Relaxed structures: P63/mmc WSe2(0001) on R-3c NaNO3(0001)

9 cells of WSe2(0001) on 4 of NaNO3(0001), with [1-210] along [1-210]; the film is strained by +1.7% and +1.7% in the plane and −0.5% along its normal. The learned potential PET-MAD placed the film on the substrate, for up to three pairs of terminations. DFT then relaxed up to 6 Å on each side of the interface, with the rest of the substrate held and the rest of the film rigid, and the same atoms of each slab alone.

The interface (28 N, 28 Na, 84 O, 72 Se and 36 W atoms), relaxed in r2SCAN+rVV10:
248
Lattice="-10.0689 0 0 5.0344 -8.7199 0 0 0 60.48" pbc="T T F"
O -2.838 -8.644 7.943
O -1.306 -7.105 7.906
O -5.356 -4.284 7.943
O -3.823 -2.745 7.906
N -2.511 -7.435 7.973
N -5.028 -3.075 7.973
O -3.401 -6.561 8.099
O -5.918 -2.201 8.099
Na -2.733 -4.518 8.985
Na -5.25 -0.158 8.985
Na -4.811 -8.519 9.186
Na -7.328 -4.159 9.186
O 0.628 -4.703 10.134
O -1.889 -0.343 10.134
O 0.612 -6.869 10.294
N 0.002 -5.78 10.306
O -1.905 -2.509 10.294
N -2.515 -1.42 10.306
O -6.295 -5.821 10.467
O -1.23 -5.746 10.491
O -8.812 -1.461 10.467
O -3.748 -1.386 10.491
N -5.052 -5.797 10.628
N -7.57 -1.437 10.628
O -4.44 -4.712 10.658
O -6.958 -0.352 10.658
O -4.43 -6.872 10.758
O -6.947 -2.512 10.758
Na 2.481 -7.324 11.751
Na -0.036 -2.964 11.751
Na -2.459 -7.198 11.931
Na -4.976 -2.838 11.931
O 1.869 -5.455 13.108
O -0.648 -1.095 13.108
O -3.814 -8.716 13.21
N 0.03 -8.708 13.237
O 4.365 -7.654 13.225
O -0.574 -7.616 13.214
O -6.332 -4.356 13.21
O -1.237 -4.371 13.193
N 2.487 -4.367 13.18
N -2.487 -4.348 13.237
O -3.091 -3.256 13.214
O 1.848 -3.294 13.225
O -3.755 -0.011 13.193
N -0.03 -0.007 13.18
O -3.128 -5.417 13.287
O -5.645 -1.057 13.287
Na -5.034 -5.813 14.58
Na 0 -5.813 14.58
Na -7.552 -1.453 14.58
Na -2.517 -1.453 14.58
O -1.888 -8.356 15.91
O 3.146 -8.356 15.91
O -3.775 -7.267 15.91
N -2.517 -7.267 15.91
O 1.259 -7.267 15.91
N 2.517 -7.267 15.91
O -1.888 -6.177 15.91
O 3.146 -6.177 15.91
O -4.405 -3.996 15.91
O 0.629 -3.996 15.91
O -6.293 -2.907 15.91
N -5.035 -2.907 15.91
O -1.258 -2.907 15.91
N 0 -2.907 15.91
O -4.405 -1.817 15.91
O 0.629 -1.817 15.91
Na -2.517 -4.36 17.239
Na 2.517 -4.36 17.239
Na -5.035 0 17.239
Na 0 0 17.239
O -5.664 -6.903 18.569
O -0.629 -6.903 18.569
N -5.034 -5.813 18.569
O -3.776 -5.813 18.569
N 0 -5.813 18.569
O 1.258 -5.813 18.569
O -5.664 -4.724 18.569
O -0.629 -4.724 18.569
O -8.181 -2.543 18.569
O -3.146 -2.543 18.569
N -7.552 -1.453 18.569
O -6.293 -1.453 18.569
N -2.517 -1.453 18.569
O -1.259 -1.453 18.569
O -8.181 -0.364 18.569
O -3.146 -0.364 18.569
Na -2.517 -7.267 19.899
Na 2.517 -7.267 19.899
Na -5.035 -2.907 19.899
Na 0 -2.907 19.899
O -4.452 -7.641 21.167
O 3.12 -5.444 21.228
O 1.238 -4.379 21.246
N 2.487 -4.369 21.214
O -6.969 -3.282 21.164
O -4.349 -1.072 21.235
O 0.598 -1.085 21.241
O -1.283 -0.019 21.245
N -0.034 -0.006 21.218
O -1.202 -8.716 21.257
N 0.049 -8.714 21.298
O -1.847 -5.435 21.262
O -3.729 -4.357 21.274
N -2.478 -4.355 21.316
O 0.669 -7.628 21.402
O -1.853 -3.271 21.415
Na -7.595 -1.498 22.526
Na -5.099 -5.865 22.552
Na 0.033 -5.755 22.739
Na -2.491 -1.379 22.749
O -3.171 -8.314 23.745
O -3.12 -6.155 23.745
O -5.603 -1.783 23.704
N -2.528 -7.252 23.836
O -5.688 -3.941 23.762
N -5.027 -2.885 23.828
O 3.742 -7.409 23.898
O 1.22 -3.008 23.896
O -1.289 -7.267 24.023
O -3.788 -2.917 24.021
N 2.517 -7.314 24.122
O 1.952 -6.203 24.106
N -0.005 -2.952 24.139
O -0.597 -1.851 24.169
O -0.639 -4.02 24.35
O 1.851 -8.358 24.354
Na -5.277 -0.163 25.348
Na -2.744 -4.533 25.356
Na -4.823 -8.64 25.466
Na -7.367 -4.173 25.46
O -6.568 -2.099 26.342
O -4.201 -6.567 26.366
O -6.319 -6.08 26.39
N -5.123 -5.716 26.399
O -4.836 -4.496 26.447
N -7.577 -1.351 26.43
O -7.426 -0.105 26.435
O -8.727 -1.846 26.503
Se -0.775 -2.868 29.45
Se -4.133 -8.675 29.45
Se -0.771 -8.683 29.453
Se 2.583 -8.677 29.452
Se -5.806 -5.77 29.48
Se -2.457 -5.775 29.451
Se 0.908 -5.775 29.451
Se -7.482 -2.878 29.46
Se -4.136 -2.867 29.454
W -4.128 -6.745 31.106
W -0.774 -6.742 31.095
W 2.582 -6.743 31.103
W -5.806 -3.833 31.111
W -2.454 -3.836 31.098
W 0.903 -3.838 31.098
W -7.49 -0.932 31.094
W -4.128 -0.931 31.1
W -0.773 -0.928 31.095
Se -4.13 -8.685 32.746
Se -0.776 -8.681 32.74
Se 2.584 -8.682 32.745
Se -2.449 -5.774 32.745
Se 0.901 -5.774 32.745
Se -7.492 -2.865 32.748
Se -0.775 -2.866 32.741
Se -5.808 -5.776 32.755
Se -4.127 -2.864 32.751
Se -4.135 -6.742 35.987
Se -0.779 -6.742 35.987
Se 2.577 -6.742 35.987
Se -5.813 -3.836 35.987
Se -2.457 -3.836 35.987
Se 0.899 -3.836 35.987
Se -7.492 -0.929 35.987
Se -4.135 -0.929 35.987
Se -0.779 -0.929 35.987
W -4.135 -8.68 37.635
W -0.779 -8.68 37.635
W 2.577 -8.68 37.635
W -5.813 -5.773 37.635
W -2.457 -5.773 37.635
W 0.899 -5.773 37.635
W -7.491 -2.866 37.635
W -4.135 -2.866 37.635
W -0.779 -2.866 37.635
Se -4.136 -6.743 39.283
Se -0.78 -6.743 39.283
Se 2.576 -6.743 39.283
Se -5.815 -3.836 39.283
Se -2.458 -3.836 39.283
Se 0.898 -3.836 39.283
Se -7.493 -0.929 39.283
Se -4.136 -0.929 39.283
Se -0.78 -0.929 39.283
Se -4.135 -8.682 42.498
Se -0.779 -8.682 42.498
Se 2.577 -8.682 42.498
Se -5.814 -5.776 42.498
Se -2.457 -5.776 42.498
Se 0.899 -5.776 42.498
Se -7.492 -2.869 42.498
Se -4.136 -2.869 42.498
Se -0.779 -2.869 42.498
W -4.135 -6.745 44.144
W -0.779 -6.745 44.144
W 2.577 -6.745 44.144
W -5.814 -3.838 44.144
W -2.457 -3.838 44.144
W 0.899 -3.838 44.144
W -7.492 -0.931 44.144
W -4.135 -0.931 44.144
W -0.779 -0.931 44.144
Se -4.134 -8.682 45.792
Se -0.778 -8.682 45.792
Se 2.578 -8.682 45.792
Se -5.812 -5.776 45.792
Se -2.456 -5.776 45.792
Se 0.9 -5.776 45.792
Se -7.491 -2.869 45.792
Se -4.134 -2.869 45.792
Se -0.778 -2.869 45.792
Se -4.14 -6.734 49.122
Se -0.784 -6.734 49.122
Se 2.572 -6.734 49.122
Se -5.819 -3.828 49.122
Se -2.462 -3.828 49.122
Se 0.894 -3.828 49.122
Se -7.497 -0.921 49.122
Se -4.141 -0.921 49.122
Se -0.784 -0.921 49.122
W -4.141 -8.672 50.763
W -0.785 -8.672 50.763
W 2.572 -8.672 50.763
W -5.819 -5.765 50.763
W -2.463 -5.765 50.763
W 0.893 -5.765 50.763
W -7.497 -2.859 50.763
W -4.141 -2.859 50.763
W -0.785 -2.859 50.763
Se -4.141 -6.733 52.408
Se -0.785 -6.733 52.408
Se 2.572 -6.733 52.408
Se -5.819 -3.826 52.408
Se -2.463 -3.826 52.408
Se 0.894 -3.826 52.408
Se -7.497 -0.92 52.408
Se -4.141 -0.92 52.408
Se -0.785 -0.92 52.408

The strained slab of P63/mmc WSe2(0001) alone (72 Se and 36 W atoms), relaxed in r2SCAN+rVV10:
108
Lattice="-10.0689 0 0 5.0344 -8.7199 0 0 0 38.4" pbc="T T F"
Se -4.184 -8.656 7.683
Se -0.828 -8.656 7.682
Se 2.529 -8.656 7.682
Se -5.863 -5.749 7.683
Se -2.506 -5.749 7.682
Se 0.85 -5.75 7.683
Se -7.541 -2.842 7.682
Se -4.184 -2.842 7.683
Se -0.828 -2.842 7.683
W -4.185 -6.718 9.328
W -0.829 -6.718 9.328
W 2.528 -6.718 9.328
W -5.863 -3.811 9.327
W -2.507 -3.812 9.328
W 0.85 -3.812 9.327
W -7.541 -0.905 9.328
W -4.185 -0.905 9.327
W -0.828 -0.905 9.328
Se -4.185 -8.656 10.97
Se -0.828 -8.656 10.971
Se 2.528 -8.657 10.971
Se -5.863 -5.749 10.97
Se -2.507 -5.749 10.97
Se 0.849 -5.75 10.971
Se -7.541 -2.843 10.97
Se -4.185 -2.843 10.97
Se -0.828 -2.844 10.97
Se -4.192 -6.733 14.296
Se -0.836 -6.733 14.296
Se 2.521 -6.733 14.296
Se -5.87 -3.826 14.296
Se -2.514 -3.826 14.296
Se 0.842 -3.826 14.296
Se -7.548 -0.919 14.296
Se -4.192 -0.919 14.296
Se -0.836 -0.919 14.296
W -4.192 -8.67 15.945
W -0.836 -8.67 15.945
W 2.521 -8.67 15.945
W -5.87 -5.763 15.945
W -2.514 -5.763 15.945
W 0.842 -5.763 15.945
W -7.548 -2.857 15.945
W -4.192 -2.857 15.945
W -0.836 -2.857 15.945
Se -4.193 -6.733 17.593
Se -0.837 -6.733 17.593
Se 2.519 -6.733 17.593
Se -5.871 -3.826 17.593
Se -2.515 -3.826 17.593
Se 0.841 -3.826 17.593
Se -7.55 -0.92 17.593
Se -4.193 -0.92 17.593
Se -0.837 -0.92 17.593
Se -4.192 -8.673 20.807
Se -0.836 -8.673 20.807
Se 2.52 -8.673 20.807
Se -5.87 -5.766 20.807
Se -2.514 -5.766 20.807
Se 0.842 -5.766 20.807
Se -7.549 -2.859 20.807
Se -4.192 -2.859 20.807
Se -0.836 -2.859 20.807
W -4.192 -6.735 22.454
W -0.836 -6.735 22.454
W 2.52 -6.735 22.454
W -5.87 -3.828 22.454
W -2.514 -3.828 22.454
W 0.842 -3.828 22.454
W -7.548 -0.922 22.454
W -4.192 -0.922 22.454
W -0.836 -0.922 22.454
Se -4.191 -8.673 24.101
Se -0.835 -8.673 24.101
Se 2.522 -8.673 24.101
Se -5.869 -5.766 24.101
Se -2.513 -5.766 24.101
Se 0.843 -5.766 24.101
Se -7.547 -2.859 24.101
Se -4.191 -2.859 24.101
Se -0.835 -2.859 24.101
Se -4.197 -6.725 27.431
Se -0.841 -6.725 27.431
Se 2.515 -6.725 27.431
Se -5.875 -3.818 27.431
Se -2.519 -3.818 27.431
Se 0.837 -3.818 27.431
Se -7.554 -0.911 27.431
Se -4.197 -0.911 27.431
Se -0.841 -0.911 27.431
W -4.198 -8.662 29.073
W -0.842 -8.662 29.073
W 2.515 -8.662 29.073
W -5.876 -5.756 29.073
W -2.52 -5.756 29.073
W 0.837 -5.756 29.073
W -7.554 -2.849 29.073
W -4.198 -2.849 29.073
W -0.842 -2.849 29.073
Se -4.198 -6.723 30.718
Se -0.841 -6.723 30.718
Se 2.515 -6.723 30.718
Se -5.876 -3.817 30.718
Se -2.519 -3.817 30.718
Se 0.837 -3.817 30.718
Se -7.554 -0.91 30.718
Se -4.198 -0.91 30.718
Se -0.841 -0.91 30.718
